Relaxed surfaces of MnAg3 (I4/mmm)

Miller indices refer to the conventional cell with roughly a = 4.1 Å, c = 16.3 Å. A slab's termination, or an adsorbate's site, needn't be the most stable one. Unless it was free, the lattice is the bulk crystal's, which may come from another functional.

A (114) slab (60 Ag and 20 Mn atoms), relaxed in r2SCAN:
80
Lattice="5.7727 0 0 0 19.9348 0 0 0 23.8323" pbc="T T F"
Ag 1.445 0.789 7.208
Ag 4.327 0.789 7.208
Mn 0 3.249 7.227
Ag 2.886 3.262 7.225
Ag 1.433 5.772 7.221
Ag 4.34 5.772 7.221
Ag 0 8.237 7.213
Ag 1.441 10.757 7.208
Ag 4.332 10.757 7.208
Ag 0 13.23 7.225
Mn 2.886 13.216 7.227
Ag 1.454 15.74 7.221
Ag 4.319 15.74 7.221
Ag 2.886 18.204 7.213
Mn 2.886 8.274 7.254
Mn 0 18.241 7.254
Mn 2.886 1.596 9.529
Mn 0 6.617 9.532
Mn 0 11.564 9.529
Mn 2.886 16.585 9.532
Ag 0 1.622 9.584
Ag 1.447 4.107 9.575
Ag 4.326 4.107 9.575
Ag 2.886 6.587 9.584
Ag 1.445 9.093 9.578
Ag 4.328 9.093 9.578
Ag 2.886 11.589 9.584
Ag 1.439 14.074 9.575
Ag 4.333 14.074 9.575
Ag 0 16.554 9.584
Ag 1.442 19.061 9.578
Ag 4.331 19.061 9.578
Ag 1.443 2.445 11.916
Ag 4.33 2.445 11.916
Ag 0 4.928 11.904
Mn 2.886 4.956 11.926
Ag 1.428 7.429 11.916
Ag 4.344 7.429 11.916
Ag 0 9.93 11.928
Mn 2.886 9.902 11.906
Ag 1.443 12.412 11.916
Ag 4.33 12.412 11.916
Mn 0 14.923 11.926
Ag 2.886 14.895 11.904
Ag 1.458 17.396 11.916
Ag 4.315 17.396 11.916
Mn 0 19.869 11.906
Ag 2.886 19.897 11.928
Ag 2.886 3.268 14.248
Ag 2.886 8.271 14.248
Ag 0 13.235 14.248
Ag 0 18.238 14.248
Ag 1.439 0.783 14.257
Ag 4.333 0.783 14.257
Mn 0 3.294 14.303
Ag 1.445 5.764 14.254
Ag 4.328 5.764 14.254
Mn 0 8.24 14.3
Ag 1.447 10.751 14.257
Ag 4.326 10.751 14.257
Mn 2.886 13.261 14.303
Ag 1.442 15.732 14.254
Ag 4.331 15.732 14.254
Mn 2.886 18.207 14.3
Ag 0 1.628 16.608
Mn 2.886 1.641 16.606
Ag 1.441 4.101 16.625
Ag 4.332 4.101 16.625
Ag 0 6.621 16.619
Mn 2.886 6.584 16.578
Ag 1.433 9.085 16.611
Ag 4.34 9.085 16.611
Mn 0 11.609 16.606
Ag 2.886 11.595 16.608
Ag 1.445 14.068 16.625
Ag 4.327 14.068 16.625
Mn 0 16.551 16.578
Ag 2.886 16.588 16.619
Ag 1.454 19.052 16.611
Ag 4.319 19.052 16.611

A (001) slab (12 Ag and 4 Mn atoms, net moment 0.2 μB), relaxed in r2SCAN with the first 8 atoms held:
16
Lattice="4.0819 0 0 0 4.0819 0 0 0 28.6348" pbc="T T F"
Mn 0 0 11.26
Ag 2.041 2.041 11.293
Ag 2.041 0 13.309
Ag 0 2.041 13.309
Ag 2.041 2.041 15.326
Mn 0 0 15.358
Ag 2.041 0 17.372
Ag 0 2.041 17.372
Ag 0 0 7.23
Mn 2.041 2.041 7.242
Ag 2.041 0 9.241
Ag 0 2.041 9.241
Ag 0 0 19.41
Mn 2.041 2.041 19.41
Ag 2.041 0 21.393
Ag 0 2.041 21.393

A (116) slab (72 Ag and 24 Mn atoms, net moment 0.9 μB), relaxed in r2SCAN:
96
Lattice="5.7727 0 0 0 23.749 0 0 0 26.2505" pbc="T T F"
Ag 1.43 1.131 7.33
Ag 4.342 1.131 7.33
Ag 0 3.518 7.731
Mn 2.886 3.521 7.783
Ag 0 15.395 7.822
Mn 2.886 15.407 7.838
Ag 1.444 5.938 8.206
Ag 4.329 5.938 8.206
Ag 1.449 17.816 8.168
Ag 4.323 17.816 8.168
Ag 0 8.341 8.695
Mn 2.886 8.322 8.693
Ag 0 20.203 8.651
Mn 2.886 20.189 8.666
Ag 1.446 22.639 9.092
Ag 4.327 22.639 9.092
Ag 1.458 10.775 9.158
Ag 4.315 10.775 9.158
Mn 0 13.211 9.613
Ag 2.886 13.194 9.569
Ag 2.886 1.321 9.722
Mn 0 1.375 9.694
Ag 1.447 3.811 10.219
Ag 4.326 3.811 10.219
Ag 1.452 15.639 10.213
Ag 4.32 15.639 10.213
Mn 0 6.242 10.641
Mn 0 18.111 10.611
Ag 2.886 6.253 10.703
Ag 2.886 18.109 10.668
Ag 1.441 20.578 11.118
Ag 4.332 20.578 11.118
Ag 1.441 8.694 11.165
Ag 4.332 8.694 11.165
Ag 0 11.137 11.624
Mn 2.886 11.171 11.601
Ag 0 23.014 11.605
Mn 2.886 23.018 11.616
Ag 1.437 13.577 12.145
Ag 4.335 13.577 12.145
Ag 1.435 1.713 12.158
Ag 4.338 1.713 12.158
Ag 0 16.04 12.647
Mn 2.886 16.019 12.637
Mn 2.886 4.145 12.665
Ag 0 4.173 12.678
Ag 1.444 6.608 13.148
Ag 4.329 6.608 13.148
Ag 1.442 18.492 13.103
Ag 4.33 18.492 13.103
Mn 0 9.081 13.614
Ag 2.886 9.06 13.603
Ag 2.886 20.927 13.573
Mn 0 20.955 13.586
Ag 1.449 11.522 14.106
Ag 4.324 11.522 14.106
Ag 1.452 23.387 14.093
Ag 4.321 23.387 14.093
Mn 0 2.082 14.635
Ag 2.886 2.086 14.645
Mn 0 13.929 14.649
Ag 2.886 13.963 14.626
Ag 1.446 4.521 15.132
Ag 4.327 4.521 15.132
Ag 1.445 16.406 15.085
Ag 4.327 16.406 15.085
Ag 0 18.847 15.547
Ag 0 6.991 15.583
Mn 2.886 6.988 15.64
Mn 2.886 18.858 15.609
Ag 1.434 9.461 16.038
Ag 4.339 9.461 16.038
Ag 1.44 21.289 16.031
Ag 4.333 21.289 16.031
Ag 0 0.03 16.529
Mn 2.886 11.889 16.638
Mn 2.886 23.724 16.557
Ag 0 11.906 16.682
Ag 1.429 14.325 17.092
Ag 4.344 14.325 17.092
Ag 1.44 2.46 17.158
Ag 4.332 2.46 17.158
Mn 0 4.91 17.584
Ag 2.886 4.897 17.6
Mn 0 16.778 17.558
Ag 2.886 16.759 17.556
Ag 1.442 19.162 18.045
Ag 4.33 19.162 18.045
Ag 1.437 7.284 18.083
Ag 4.336 7.284 18.083
Mn 0 9.693 18.412
Ag 2.886 9.704 18.429
Mn 0 21.579 18.468
Ag 2.886 21.582 18.519
Ag 1.456 0.22 18.921
Ag 4.317 0.22 18.921

A (112) slab (48 Ag and 16 Mn atoms), relaxed in r2SCAN:
64
Lattice="5.7727 0 0 0 17.246 0 0 0 25.2794" pbc="T T F"
Ag 1.41 0.42 7.32
Ag 4.362 0.42 7.32
Mn 0 6.588 7.998
Ag 2.886 6.608 7.963
Mn 0 15.3 7.965
Ag 2.886 15.308 7.962
Ag 1.442 4.229 8.489
Ag 4.331 4.229 8.489
Ag 1.44 12.959 8.595
Ag 4.333 12.959 8.595
Mn 0 1.915 9.249
Ag 2.886 1.892 9.228
Mn 0 10.589 9.243
Ag 2.886 10.561 9.232
Ag 1.436 8.194 9.787
Ag 4.337 8.194 9.787
Ag 1.45 16.758 10.026
Ag 4.323 16.758 10.026
Mn 2.886 5.704 10.529
Ag 0 5.715 10.6
Mn 2.886 14.344 10.637
Ag 0 14.39 10.692
Ag 1.441 3.323 11.263
Ag 4.332 3.323 11.263
Ag 1.437 11.982 11.31
Ag 4.336 11.982 11.31
Ag 0 9.55 11.917
Mn 2.886 9.583 11.887
Ag 0 0.938 12.013
Mn 2.886 0.976 11.991
Ag 1.446 7.18 12.541
Ag 4.326 7.18 12.541
Ag 1.44 15.79 12.739
Ag 4.333 15.79 12.739
Mn 0 4.749 13.289
Ag 2.886 4.787 13.266
Mn 0 13.388 13.392
Ag 2.886 13.421 13.363
Ag 1.445 2.402 14.017
Ag 4.327 2.402 14.017
Ag 1.45 10.988 13.969
Ag 4.323 10.988 13.969
Mn 0 8.627 14.642
Ag 2.886 8.581 14.587
Ag 2.886 0.009 14.679
Mn 0 0.02 14.751
Ag 1.437 6.212 15.253
Ag 4.336 6.212 15.253
Ag 1.451 14.776 15.492
Ag 4.322 14.776 15.492
Mn 2.886 3.809 16.03
Ag 0 12.41 16.047
Mn 2.886 12.382 16.037
Ag 0 3.833 16.051
Ag 1.446 10.011 16.684
Ag 4.326 10.011 16.684
Ag 1.444 1.496 16.79
Ag 4.328 1.496 16.79
Ag 0 7.662 17.317
Mn 2.886 7.67 17.314
Ag 0 16.363 17.316
Mn 2.886 16.383 17.281
Ag 1.476 5.305 17.959
Ag 4.297 5.305 17.959
